Relaxed point defects in BiSc3S6 (P21/m)

Each is one defect in a periodic cell, named by the atoms that it adds and removes. Nearby atoms may have rearranged, and its site needn't be the most stable one. Unless it was free, the lattice is the bulk crystal's, which may come from another functional.

Sn in place of one Bi atom (Bi5S36Sc18Sn, charge +1), relaxed in r2SCAN:
60
Lattice="-10.748 0 -0.0023 3.6584 0 -10.2491 0 -11.4401 0" pbc="T T T"
Sc -3.526 -8.686 -10.192
Sc -3.546 -4.831 -10.203
S 2.191 -4.766 -9.889
S 2.139 -0.954 -9.906
S 1.901 -8.708 -9.592
S -2.296 -10.606 -9.092
S -2.341 -6.749 -9.09
S -2.376 -2.91 -9.086
Sn -6.895 -10.495 -8.265
Bi -7.473 -2.752 -8.274
S 0.721 -9.721 -8.213
Bi -7.41 -6.55 -8.102
S -4.868 -8.628 -7.901
S -4.949 -4.833 -7.918
S -4.927 -0.968 -7.913
S 0.558 -6.473 -7.677
S 0.53 -2.79 -7.684
Sc -3.496 -10.516 -6.796
Sc -3.542 -6.697 -6.792
Sc -3.584 -2.913 -6.801
S -7.731 -8.478 -5.965
Sc 0.447 -8.384 -6.003
S -7.751 -4.743 -5.953
Sc 0.39 -4.699 -5.953
S -7.777 -0.986 -5.983
Sc 0.435 -1.086 -5.847
S -2.118 -8.595 -5.731
S -2.17 -4.789 -5.701
S -2.138 -1.005 -5.745
S -4.915 -10.504 -4.588
S -4.923 -2.911 -4.552
S -4.899 -6.695 -4.546
S 0.654 -10.417 -4.433
Sc -7.504 -10.506 -4.323
Sc -7.463 -6.622 -4.22
S 0.667 -6.633 -4.209
S 0.653 -2.861 -4.191
Sc -7.48 -2.835 -4.172
Sc -3.492 -8.608 -3.484
Sc -3.534 -0.993 -3.506
Sc -3.505 -4.812 -3.428
S -7.729 -0.905 -2.563
S -7.653 -8.597 -2.54
S -7.704 -4.762 -2.485
S -2.155 -10.54 -2.414
S -2.137 -6.734 -2.273
S -2.145 -2.889 -2.35
Bi 0.494 -8.611 -2.146
Bi 0.214 -4.838 -1.831
Bi 0.144 -1.01 -1.846
S -4.793 -8.589 -1.262
S -4.804 -1.062 -1.271
S -4.743 -4.79 -1.175
S -9.287 -10.495 -0.356
Sc -3.62 -10.549 -0.253
S -9.423 -6.783 -0.283
S -9.375 -2.852 -0.283
Sc -3.527 -2.869 -0.057
Sc -3.581 -6.706 -0.026
Sc -7.239 -1.016 -0.011

Sn in place of one Bi atom (Bi5S36Sc18Sn, atomic moments summing to 0.7 μB), relaxed in r2SCAN:
60
Lattice="-10.748 0 -0.0023 3.6584 0 -10.2491 0 -11.4401 0" pbc="T T T"
Sc -3.558 -8.589 -10.203
Sc -3.555 -4.777 -10.209
Sc -3.563 -0.963 -10.201
S 2.222 -8.577 -9.952
S 2.235 -4.766 -9.947
S 2.219 -0.955 -9.947
S -2.345 -10.494 -9.072
S -2.347 -6.68 -9.084
S -2.349 -2.866 -9.083
Sn -7.502 -10.474 -8.353
Bi -7.409 -6.681 -8.287
Bi -7.406 -2.839 -8.288
S -4.942 -8.572 -7.921
S -4.937 -4.768 -7.917
S -4.944 -0.961 -7.916
S 0.607 -10.486 -7.734
S 0.58 -6.67 -7.728
S 0.58 -2.858 -7.726
Sc -3.603 -10.483 -6.808
Sc -3.579 -6.675 -6.806
Sc -3.581 -2.856 -6.805
S -7.752 -8.59 -6.01
Sc 0.409 -8.573 -6.012
S -7.746 -4.768 -5.99
Sc 0.416 -4.763 -6.014
Sc 0.405 -0.953 -6.008
S -7.757 -0.946 -6.003
S -2.165 -8.586 -5.725
S -2.163 -4.767 -5.722
S -2.17 -0.945 -5.727
S -4.934 -10.484 -4.542
S -4.926 -6.672 -4.542
S -4.927 -2.857 -4.54
Sc -7.514 -10.487 -4.263
S 0.65 -10.483 -4.273
Sc -7.503 -6.684 -4.251
S 0.659 -6.678 -4.27
S 0.657 -2.856 -4.271
Sc -7.508 -2.844 -4.255
Sc -3.518 -8.578 -3.468
Sc -3.512 -4.761 -3.465
Sc -3.519 -0.948 -3.467
S -7.677 -8.591 -2.533
S -7.67 -4.763 -2.54
S -7.683 -0.935 -2.53
S -2.147 -10.486 -2.353
S -2.147 -6.678 -2.355
S -2.147 -2.853 -2.357
Bi 0.309 -8.577 -1.966
Bi 0.327 -4.762 -1.966
Bi 0.298 -0.945 -1.962
S -4.745 -8.577 -1.187
S -4.738 -4.765 -1.185
S -4.747 -0.951 -1.187
S -9.351 -10.487 -0.277
S -9.325 -6.675 -0.314
S -9.326 -2.854 -0.315
Sc -3.537 -10.484 -0.07
Sc -3.524 -6.673 -0.064
Sc -3.531 -2.856 -0.06

Sn in place of one Bi atom (Bi15S96Sc48Sn, charge -1), relaxed in r2SCAN:
160
Lattice="-7.0897 7.6267 -10.2515 -7.0897 -7.6267 -10.2515 -14.4064 7.6267 10.2468" pbc="T T T"
Sn -14.508 0.959 -18.506
Sc -17.412 2.852 -16.262
S -14.842 2.888 -16.211
S -12.016 -2.862 -14.785
S -12.022 0.956 -14.79
S -17.181 0.956 -14.502
Sc -14.597 0.959 -14.51
Sc -10.607 -0.949 -13.708
Sc -10.606 2.861 -13.709
S -14.76 -0.948 -12.779
S -14.76 2.863 -12.778
S -9.242 -2.845 -12.619
S -9.241 0.956 -12.598
S -19.991 4.77 -12.591
S -9.241 4.757 -12.619
Bi -17.511 2.862 -12.224
S -11.83 -0.952 -11.423
S -11.831 2.864 -11.424
S -22.578 6.676 -11.425
S -11.837 6.682 -11.427
S -16.412 0.957 -10.555
S -16.414 4.771 -10.556
Sc -10.602 -2.873 -10.308
Sc -10.615 0.958 -10.302
Sc -21.371 4.768 -10.297
Sc -10.602 4.786 -10.309
Sc -14.301 -0.953 -10.205
Sc -14.303 2.864 -10.205
Sc -25.061 6.675 -10.202
Sc -14.306 6.676 -10.203
S -8.557 -4.741 -9.951
S -8.559 6.653 -9.952
S -8.515 -0.949 -9.938
S -19.264 2.862 -9.943
S -8.517 2.859 -9.937
S -19.265 6.675 -9.942
S -13.094 -2.859 -9.076
S -13.096 0.957 -9.076
S -23.833 4.762 -9.089
S -13.094 4.771 -9.076
Bi -7.417 -2.912 -8.281
Bi -18.159 0.956 -8.282
Bi -7.402 0.958 -8.277
Bi -18.159 4.77 -8.281
Bi -7.422 4.832 -8.277
Bi -18.158 8.583 -8.282
S -15.689 -0.952 -7.91
S -15.689 2.864 -7.909
S -26.414 6.649 -7.912
S -15.691 6.676 -7.907
S -10.175 -2.857 -7.713
S -10.169 0.956 -7.715
S -20.917 4.77 -7.717
S -10.175 4.77 -7.713
S -20.918 8.582 -7.72
S -10.2 8.584 -7.698
Sc -14.326 -2.86 -6.797
Sc -14.328 0.956 -6.799
Sc -25.071 4.765 -6.808
Sc -14.327 4.773 -6.798
Sc -25.093 8.581 -6.811
Sc -14.321 8.584 -6.795
Sc -10.326 -0.952 -6.002
S -7.747 -0.942 -5.979
Sc -21.079 2.865 -5.996
S -18.493 2.862 -5.99
Sc -10.326 2.864 -6.002
S -7.747 2.857 -5.98
Sc -21.086 6.678 -6.002
S -18.496 6.68 -5.99
Sc -10.324 6.69 -6.011
S -7.753 6.654 -5.959
Sc -21.085 10.487 -6.001
S -18.496 10.487 -5.989
S -12.914 -0.95 -5.716
S -12.914 2.862 -5.717
S -23.661 6.679 -5.722
S -12.919 6.674 -5.71
S -23.662 10.486 -5.723
S -12.918 10.493 -5.71
S -15.677 -2.856 -4.533
S -4.927 -2.853 -4.534
S -15.675 0.956 -4.536
S -4.924 0.956 -4.531
S -15.677 4.767 -4.534
S -15.677 8.583 -4.533
S -10.1 -2.848 -4.251
S -20.839 0.956 -4.266
S -10.096 0.956 -4.257
S -20.841 4.777 -4.27
S -10.1 4.761 -4.251
S -20.841 8.582 -4.264
Sc -7.511 -2.852 -4.247
Sc -18.26 0.956 -4.239
Sc -7.507 0.956 -4.247
Sc -18.262 4.77 -4.246
Sc -7.512 4.766 -4.246
Sc -18.26 8.583 -4.243
Sc -14.262 -0.95 -3.452
Sc -3.511 -0.953 -3.45
Sc -14.261 2.862 -3.452
Sc -14.262 6.676 -3.455
Sc -14.261 10.49 -3.454
Sc -3.51 2.865 -3.45
S -18.415 -0.958 -2.539
S -7.676 -0.943 -2.523
S -18.416 2.87 -2.539
S -7.675 2.857 -2.523
S -18.423 6.676 -2.533
S -18.423 10.491 -2.533
S -12.9 0.956 -2.341
S -2.145 0.956 -2.332
S -12.901 4.77 -2.34
S -12.898 8.583 -2.342
Bi -10.427 -0.952 -1.972
Bi -10.427 2.863 -1.972
Bi -21.199 6.668 -1.964
Bi -10.421 6.676 -1.973
Bi -21.199 10.498 -1.962
Bi -21.196 2.848 -1.941
S -15.488 2.862 -1.174
S -4.747 2.855 -1.175
S -15.489 6.679 -1.177
S -15.489 10.486 -1.178
S -20.072 0.957 -0.314
S -9.326 0.957 -0.303
S -20.078 4.768 -0.303
S -9.324 4.769 -0.305
S -20.076 8.584 -0.311
S -20.078 12.399 -0.302
Sc -14.282 0.957 -0.045
Sc -3.52 0.956 -0.023
Sc -17.972 2.861 0.049
Sc -7.217 2.861 0.049
Sc -14.281 4.772 -0.045
Sc -17.967 6.676 0.048
Sc -14.279 8.584 -0.047
Sc -17.968 10.486 0.049
S -12.175 2.863 0.309
S -12.174 6.675 0.308
S -16.755 0.956 1.171
S -6.018 0.956 1.173
S -16.743 4.776 1.162
S -16.748 8.583 1.169
Bi -11.07 4.77 1.971
S -19.326 2.888 2.34
S -8.601 2.863 2.345
S -19.339 6.684 2.339
S -19.338 10.48 2.34
S -13.827 4.769 2.534
S -13.828 8.582 2.536
Sc -17.981 4.773 3.444
Sc -17.982 8.583 3.449
Sc -13.991 6.674 4.255
S -11.404 6.678 4.261
S -16.564 6.681 4.536
S -16.563 10.485 4.535
S -13.751 4.762 5.981
Sc -11.172 4.77 6.005
Bi -14.104 6.69 8.312

Sn in place of one Bi atom (Bi5S36Sc18Sn, charge +1), relaxed in HSE06:
60
Lattice="-10.748 0 -0.0023 3.6584 0 -10.2491 0 -11.4401 0" pbc="T T T"
Sc -3.521 -8.692 -10.19
Sc -3.544 -4.843 -10.197
S 2.204 -4.762 -9.881
S 2.145 -0.963 -9.914
S 1.896 -8.698 -9.578
S -2.298 -10.61 -9.104
S -2.338 -6.754 -9.092
S -2.374 -2.916 -9.095
Sn -6.882 -10.479 -8.264
Bi -7.496 -2.737 -8.282
S 0.724 -9.712 -8.213
Bi -7.442 -6.538 -8.086
S -4.858 -8.629 -7.916
S -4.949 -4.838 -7.932
S -4.92 -0.966 -7.93
S 0.57 -6.477 -7.685
S 0.543 -2.793 -7.693
Sc -3.489 -10.513 -6.801
Sc -3.543 -6.694 -6.793
Sc -3.587 -2.919 -6.809
S -7.731 -8.471 -5.96
Sc 0.452 -8.38 -5.993
S -7.755 -4.742 -5.957
Sc 0.393 -4.696 -5.952
S -7.776 -0.995 -5.977
Sc 0.443 -1.102 -5.832
S -2.121 -8.59 -5.727
S -2.173 -4.788 -5.701
S -2.14 -1.009 -5.744
S -4.916 -10.5 -4.595
S -4.918 -2.912 -4.552
S -4.896 -6.697 -4.542
S 0.654 -10.422 -4.436
Sc -7.512 -10.507 -4.321
Sc -7.467 -6.619 -4.222
S 0.673 -6.626 -4.201
S 0.658 -2.878 -4.183
Sc -7.484 -2.835 -4.169
Sc -3.49 -8.607 -3.478
Sc -3.537 -0.99 -3.501
Sc -3.504 -4.814 -3.424
S -7.744 -0.909 -2.561
S -7.654 -8.593 -2.538
S -7.72 -4.763 -2.479
S -2.157 -10.543 -2.407
S -2.137 -6.73 -2.267
S -2.145 -2.89 -2.348
Bi 0.514 -8.601 -2.149
Bi 0.229 -4.843 -1.814
Bi 0.148 -1.018 -1.839
S -4.797 -8.584 -1.261
S -4.805 -1.061 -1.266
S -4.747 -4.79 -1.173
S -9.293 -10.496 -0.372
Sc -3.618 -10.543 -0.257
S -9.441 -6.784 -0.287
S -9.39 -2.85 -0.283
Sc -3.523 -2.869 -0.074
Sc -3.581 -6.704 -0.04
Sc -7.237 -1.023 -0.013

Sn in place of one Bi atom (Bi5S36Sc18Sn, atomic moments summing to 0.7 μB), relaxed in HSE06:
60
Lattice="-10.748 0 -0.0023 3.6584 0 -10.2491 0 -11.4401 0" pbc="T T T"
Sc -3.562 -8.588 -10.195
Sc -3.558 -4.776 -10.203
Sc -3.568 -0.966 -10.193
S 2.24 -8.58 -9.95
S 2.257 -4.766 -9.935
S 2.239 -0.952 -9.945
S -2.345 -10.495 -9.081
S -2.342 -6.678 -9.093
S -2.343 -2.868 -9.091
Sn -7.525 -10.475 -8.367
Bi -7.423 -6.687 -8.289
Bi -7.42 -2.83 -8.293
S -4.942 -8.57 -7.934
S -4.946 -4.767 -7.935
S -4.945 -0.968 -7.931
S 0.623 -10.484 -7.736
S 0.595 -6.669 -7.728
S 0.596 -2.859 -7.729
Sc -3.611 -10.488 -6.818
Sc -3.583 -6.672 -6.818
Sc -3.584 -2.858 -6.815
S -7.754 -8.59 -6.011
Sc 0.414 -8.571 -6.003
S -7.748 -4.768 -5.999
Sc 0.421 -4.761 -6.009
Sc 0.413 -0.956 -6.003
S -7.757 -0.949 -6.006
S -2.174 -8.586 -5.734
S -2.166 -4.766 -5.726
S -2.174 -0.948 -5.731
S -4.926 -10.484 -4.534
S -4.92 -6.672 -4.54
S -4.924 -2.86 -4.537
Sc -7.521 -10.489 -4.271
S 0.649 -10.485 -4.271
Sc -7.509 -6.682 -4.258
S 0.661 -6.675 -4.266
Sc -7.517 -2.85 -4.26
S 0.656 -2.855 -4.267
Sc -3.507 -8.576 -3.46
Sc -3.502 -4.763 -3.458
Sc -3.51 -0.952 -3.46
S -7.692 -8.592 -2.531
S -7.686 -4.766 -2.536
S -7.7 -0.939 -2.528
S -2.15 -10.488 -2.337
S -2.144 -6.675 -2.333
S -2.146 -2.854 -2.338
Bi 0.327 -8.578 -1.963
Bi 0.338 -4.76 -1.959
Bi 0.316 -0.946 -1.956
S -4.745 -8.57 -1.181
S -4.739 -4.762 -1.179
S -4.749 -0.951 -1.181
S -9.372 -10.485 -0.278
S -9.343 -6.673 -0.32
S -9.345 -2.855 -0.32
Sc -3.539 -10.479 -0.076
Sc -3.52 -6.666 -0.064
Sc -3.525 -2.853 -0.063

Sn in place of one Bi atom (Bi5S36Sc18Sn, charge -1), relaxed in HSE06:
60
Lattice="-10.748 0 -0.0023 3.6584 0 -10.2491 0 -11.4401 0" pbc="T T T"
Sc -3.563 -8.592 -10.198
Sc -3.542 -4.781 -10.189
Sc -3.561 -0.971 -10.197
S 2.199 -8.545 -9.959
S 2.198 -0.993 -9.959
S 2.247 -4.77 -9.941
S -2.358 -10.498 -9.092
S -2.326 -6.685 -9.096
S -2.326 -2.871 -9.094
Sn -7.433 -10.486 -8.252
Bi -7.439 -6.711 -8.3
Bi -7.453 -2.813 -8.295
S -4.914 -8.558 -7.921
S -4.922 -4.774 -7.924
S -4.914 -0.986 -7.922
S 0.555 -10.484 -7.702
S 0.588 -6.673 -7.72
S 0.585 -2.859 -7.721
Sc -3.592 -10.491 -6.816
Sc -3.566 -6.677 -6.818
Sc -3.568 -2.866 -6.818
S -7.753 -8.559 -5.958
Sc 0.429 -8.589 -6.005
S -7.742 -4.768 -5.981
Sc 0.431 -4.767 -5.997
S -7.754 -0.981 -5.96
Sc 0.428 -0.938 -6.006
S -2.17 -8.589 -5.714
S -2.157 -4.771 -5.723
S -2.17 -0.953 -5.715
S -4.922 -10.49 -4.537
S -4.924 -6.676 -4.546
S -4.925 -2.86 -4.546
S 0.658 -10.487 -4.258
S 0.652 -6.661 -4.259
S 0.653 -2.871 -4.259
Sc -7.517 -10.488 -4.247
Sc -7.522 -6.675 -4.243
Sc -7.522 -2.866 -4.243
Sc -3.514 -8.577 -3.456
Sc -3.517 -4.768 -3.462
Sc -3.511 -0.961 -3.457
S -7.684 -8.578 -2.527
S -7.683 -4.769 -2.511
S -7.684 -0.96 -2.526
S -2.153 -6.666 -2.368
S -2.152 -2.873 -2.368
S -2.147 -10.487 -2.328
Bi 0.337 -4.758 -1.962
Bi 0.312 -8.589 -1.925
Bi 0.321 -0.938 -1.924
S -4.737 -8.586 -1.173
S -4.73 -4.764 -1.18
S -4.738 -0.942 -1.176
S -9.344 -10.484 -0.325
S -9.336 -6.677 -0.307
S -9.339 -2.856 -0.306
Sc -3.498 -6.677 -0.073
Sc -3.501 -2.842 -0.075
Sc -3.515 -10.482 -0.034

Si in place of one Bi atom (Bi5S36Sc18Si, charge -1), relaxed in r2SCAN:
60
Lattice="-10.748 0 -0.0023 3.6584 0 -10.2491 0 -11.4401 0" pbc="T T T"
Sc -3.563 -8.594 -10.197
Sc -3.545 -4.78 -10.214
Sc -3.561 -0.965 -10.197
S 2.207 -8.686 -9.906
S 2.236 -4.77 -9.911
S 2.211 -0.85 -9.906
S -2.358 -10.497 -9.076
S -2.321 -6.675 -9.097
S -2.322 -2.878 -9.097
Si 2.79 -10.488 -8.455
Bi -7.359 -6.778 -8.247
Bi -7.352 -2.742 -8.245
S -4.909 -8.532 -7.905
S -4.92 -4.769 -7.92
S -4.91 -1.011 -7.907
S 0.584 -10.485 -7.744
S 0.594 -6.677 -7.722
S 0.595 -2.854 -7.723
Sc -3.649 -10.49 -6.817
Sc -3.55 -6.682 -6.814
Sc -3.549 -2.859 -6.812
S -7.75 -8.551 -5.981
Sc 0.435 -8.542 -5.989
S -7.725 -4.767 -6.002
Sc 0.437 -4.764 -6.012
S -7.749 -0.986 -5.983
Sc 0.434 -0.99 -5.991
S -2.157 -8.605 -5.73
S -2.136 -4.77 -5.71
S -2.156 -0.935 -5.729
S -4.92 -10.487 -4.529
S -4.914 -6.669 -4.544
S -4.915 -2.863 -4.544
Sc -7.495 -10.487 -4.316
S 0.669 -10.487 -4.282
S 0.653 -6.655 -4.261
S 0.654 -2.875 -4.26
Sc -7.509 -6.661 -4.249
Sc -7.511 -2.878 -4.249
Sc -3.493 -8.576 -3.467
Sc -3.506 -4.766 -3.462
Sc -3.493 -0.958 -3.466
S -7.655 -8.592 -2.546
S -7.69 -4.768 -2.519
S -7.655 -0.945 -2.546
S -2.156 -10.487 -2.365
S -2.14 -6.673 -2.337
S -2.139 -2.86 -2.337
Bi 0.396 -8.634 -1.939
Bi 0.233 -4.766 -1.919
Bi 0.399 -0.9 -1.94
S -4.744 -8.558 -1.193
S -4.733 -4.76 -1.189
S -4.746 -0.967 -1.195
S -9.319 -10.487 -0.27
S -9.332 -6.689 -0.306
S -9.333 -2.844 -0.306
Sc -3.568 -10.481 -0.085
Sc -3.513 -6.655 -0.053
Sc -3.514 -2.86 -0.051

Si in place of one Bi atom (Bi5S36Sc18Si, charge +1), loosely relaxed in r2SCAN:
60
Lattice="-10.748 0 -0.0023 3.6584 0 -10.2491 0 -11.4401 0" pbc="T T T"
Sc -3.565 -4.779 -10.157
S 2.167 -8.544 -9.921
S 2.212 -4.772 -9.932
S 2.166 -1 -9.934
S -2.377 -6.71 -9.067
S -2.378 -2.835 -9.074
S -2.785 -10.491 -9.038
Si -4.93 -10.486 -8.718
Bi -7.59 -6.744 -8.227
Bi -7.591 -2.781 -8.236
S -4.912 -4.766 -7.856
S -5.089 -0.871 -7.765
S 0.105 -10.481 -7.708
S -5.082 -8.683 -7.716
S 0.511 -6.664 -7.686
S 0.507 -2.868 -7.689
Sc -3.554 -6.608 -6.768
Sc -3.551 -2.928 -6.766
Sc -3.183 -10.467 -6.43
Sc 0.426 -8.651 -6.027
S -7.804 -8.559 -6.012
S -7.774 -4.768 -5.985
Sc 0.424 -4.767 -5.958
S -7.796 -0.971 -6.012
Sc 0.429 -0.874 -6.034
S -2.177 -4.767 -5.699
S -2.147 -1.084 -5.566
S -2.14 -8.435 -5.544
S -4.888 -10.492 -4.539
S -4.948 -6.654 -4.544
S -4.947 -2.868 -4.544
Sc -7.552 -10.482 -4.354
S 0.636 -10.488 -4.268
Sc -7.552 -6.713 -4.271
Sc -7.548 -2.821 -4.278
S 0.623 -6.659 -4.216
S 0.623 -2.868 -4.224
Sc -3.647 -8.553 -3.38
Sc -3.568 -4.761 -3.434
Sc -3.625 -0.979 -3.387
S -7.649 -8.593 -2.638
S -7.683 -0.94 -2.632
S -7.631 -4.764 -2.505
S -2.106 -10.481 -2.375
S -2.188 -6.696 -2.35
S -2.181 -2.84 -2.359
Bi -0.016 -8.42 -1.96
Bi 0.477 -4.773 -1.964
Bi 0.031 -1.128 -1.987
S -4.722 -4.767 -1.153
S -4.722 -8.695 -1.054
S -4.727 -0.835 -1.07
S -9.234 -10.472 -0.426
S -9.311 -6.725 -0.284
S -9.311 -2.813 -0.283
Sc -7.197 -8.44 -0.215
Sc -7.204 -1.107 -0.206
Sc -3.173 -10.492 -0.003
Sc -3.501 -6.709 -0.02
Sc -3.508 -2.815 -0.026

Si in place of one Bi atom (Bi5S36Sc18Si, atomic moments summing to 0.6 μB), loosely relaxed in r2SCAN:
60
Lattice="-10.748 0 -0.0023 3.6584 0 -10.2491 0 -11.4401 0" pbc="T T T"
Sc -3.565 -8.583 -10.182
Sc -3.56 -4.776 -10.229
Sc -3.567 -0.971 -10.182
S 2.235 -8.723 -9.905
S 2.229 -4.77 -9.894
S 2.24 -0.813 -9.902
S -2.359 -10.495 -9.069
S -2.331 -6.66 -9.086
S -2.333 -2.888 -9.084
Si 2.567 -10.484 -8.636
Bi -7.307 -6.734 -8.215
Bi -7.301 -2.778 -8.218
S -4.917 -8.53 -7.896
S -4.946 -4.77 -7.923
S -4.919 -1.008 -7.894
S 0.562 -10.488 -7.761
S 0.603 -6.679 -7.722
S 0.603 -2.853 -7.722
Sc -3.651 -10.486 -6.807
Sc -3.548 -6.686 -6.802
Sc -3.549 -2.853 -6.8
S -7.75 -8.56 -6.008
Sc 0.433 -8.51 -5.972
S -7.729 -4.769 -6.012
Sc 0.428 -4.766 -6.022
S -7.751 -0.981 -6.004
Sc 0.428 -1.024 -5.972
S -2.151 -8.602 -5.731
S -2.142 -4.769 -5.703
S -2.153 -0.935 -5.73
S -4.919 -10.486 -4.529
S -4.911 -6.667 -4.541
S -4.914 -2.865 -4.539
Sc -7.486 -10.488 -4.345
S 0.673 -10.487 -4.292
S 0.657 -6.66 -4.255
S 0.654 -2.874 -4.254
Sc -7.498 -6.665 -4.246
Sc -7.503 -2.875 -4.249
Sc -3.489 -8.576 -3.47
Sc -3.499 -4.764 -3.459
Sc -3.491 -0.957 -3.468
S -7.646 -8.606 -2.543
S -7.701 -4.77 -2.533
S -7.646 -0.93 -2.543
S -2.175 -10.488 -2.376
S -2.144 -6.677 -2.302
S -2.143 -2.855 -2.302
Bi 0.448 -8.634 -1.973
Bi 0.449 -0.899 -1.974
Bi 0.19 -4.768 -1.899
S -4.764 -8.527 -1.205
S -4.758 -4.763 -1.198
S -4.763 -0.994 -1.201
S -9.336 -6.691 -0.308
S -9.337 -2.843 -0.311
S -9.329 -10.488 -0.233
Sc -3.643 -10.476 -0.156
Sc -3.548 -6.628 -0.038
Sc -3.552 -2.895 -0.037

Si in place of one Bi atom (Bi5S36Sc18Si, charge +1), relaxed in HSE06:
60
Lattice="-10.748 0 -0.0023 3.6584 0 -10.2491 0 -11.4401 0" pbc="T T T"
Sc 0.494 -10.486 -10.247
Sc -3.566 -4.778 -10.143
S 2.163 -8.509 -9.933
S 2.222 -4.772 -9.927
S 2.158 -1.029 -9.949
S -2.381 -6.709 -9.072
S -2.377 -2.839 -9.079
S -2.783 -10.492 -9.049
Si -4.92 -10.488 -8.742
Bi -7.616 -6.736 -8.217
Bi -7.619 -2.78 -8.228
S -4.909 -4.766 -7.86
S -5.088 -0.868 -7.762
S 0.11 -10.48 -7.707
S -5.084 -8.692 -7.716
S 0.513 -6.664 -7.691
S 0.512 -2.866 -7.696
Sc -3.544 -6.595 -6.766
Sc -3.54 -2.935 -6.767
Sc -3.211 -10.474 -6.432
Sc 0.428 -8.658 -6.018
S -7.805 -8.542 -6.004
S -7.773 -4.767 -5.983
Sc 0.432 -4.765 -5.952
S -7.797 -0.991 -6.006
Sc 0.433 -0.867 -6.027
S -2.168 -4.767 -5.688
S -2.151 -1.084 -5.563
S -2.15 -8.438 -5.546
S -4.889 -10.492 -4.527
S -4.941 -6.652 -4.544
S -4.938 -2.87 -4.545
Sc -7.567 -10.485 -4.356
S 0.627 -10.489 -4.267
Sc -7.557 -6.707 -4.267
Sc -7.551 -2.827 -4.275
S 0.621 -6.652 -4.216
S 0.624 -2.872 -4.221
Sc -3.641 -8.559 -3.372
Sc -3.566 -4.76 -3.441
Sc -3.62 -0.975 -3.378
S -7.66 -8.591 -2.643
S -7.693 -0.946 -2.635
S -7.626 -4.764 -2.496
S -2.1 -10.478 -2.364
S -2.174 -2.843 -2.359
S -2.181 -6.694 -2.349
Bi -0.024 -8.396 -1.951
Bi 0.516 -4.777 -1.963
Bi 0.027 -1.152 -1.977
S -4.726 -4.768 -1.159
S -4.72 -0.839 -1.059
S -4.716 -8.687 -1.045
S -9.228 -10.474 -0.455
S -9.322 -6.724 -0.287
S -9.328 -2.813 -0.287
Sc -7.197 -8.443 -0.226
Sc -7.202 -1.11 -0.214
Sc -3.498 -6.691 -0.032
Sc -3.501 -2.829 -0.042

Si in place of one Bi atom (Bi5S36Sc18Si, atomic moments summing to 0.6 μB), loosely relaxed in HSE06:
60
Lattice="-10.748 0 -0.0023 3.6584 0 -10.2491 0 -11.4401 0" pbc="T T T"
Sc -3.571 -8.588 -10.181
Sc -3.571 -4.78 -10.228
Sc -3.573 -0.969 -10.181
S 2.248 -8.736 -9.897
S 2.249 -4.769 -9.879
S 2.258 -0.804 -9.896
S -2.36 -10.495 -9.076
S -2.332 -6.66 -9.097
S -2.337 -2.89 -9.096
Si 2.56 -10.486 -8.629
Bi -7.316 -6.748 -8.209
Bi -7.31 -2.761 -8.21
S -4.914 -8.519 -7.912
S -4.956 -4.77 -7.943
S -4.914 -1.02 -7.91
S 0.567 -10.487 -7.755
S 0.621 -6.671 -7.733
S 0.621 -2.859 -7.731
Sc -3.662 -10.484 -6.815
Sc -3.55 -6.68 -6.807
Sc -3.55 -2.859 -6.803
S -7.75 -8.55 -6
Sc 0.442 -8.493 -5.965
S -7.729 -4.77 -6.019
Sc 0.435 -4.765 -6.018
S -7.751 -0.99 -5.997
Sc 0.437 -1.038 -5.965
S -2.153 -8.604 -5.74
S -2.142 -4.77 -5.701
S -2.157 -0.932 -5.74
S -4.92 -10.486 -4.526
S -4.909 -6.668 -4.537
S -4.909 -2.865 -4.533
Sc -7.493 -10.489 -4.35
S 0.674 -10.486 -4.303
Sc -7.512 -2.879 -4.252
Sc -7.508 -6.661 -4.25
S 0.656 -6.648 -4.246
S 0.654 -2.884 -4.246
Sc -3.483 -8.577 -3.468
Sc -3.484 -0.955 -3.465
Sc -3.497 -4.766 -3.449
S -7.652 -8.602 -2.545
S -7.723 -4.77 -2.53
S -7.653 -0.937 -2.544
S -2.179 -10.486 -2.361
S -2.139 -6.676 -2.286
S -2.139 -2.857 -2.287
Bi 0.477 -8.647 -1.977
Bi 0.477 -0.884 -1.978
Bi 0.191 -4.77 -1.882
S -4.764 -8.524 -1.201
S -4.764 -4.76 -1.191
S -4.768 -0.997 -1.2
S -9.361 -6.697 -0.31
S -9.361 -2.838 -0.314
S -9.337 -10.486 -0.246
Sc -3.646 -10.478 -0.162
Sc -3.546 -6.622 -0.047
Sc -3.55 -2.892 -0.044
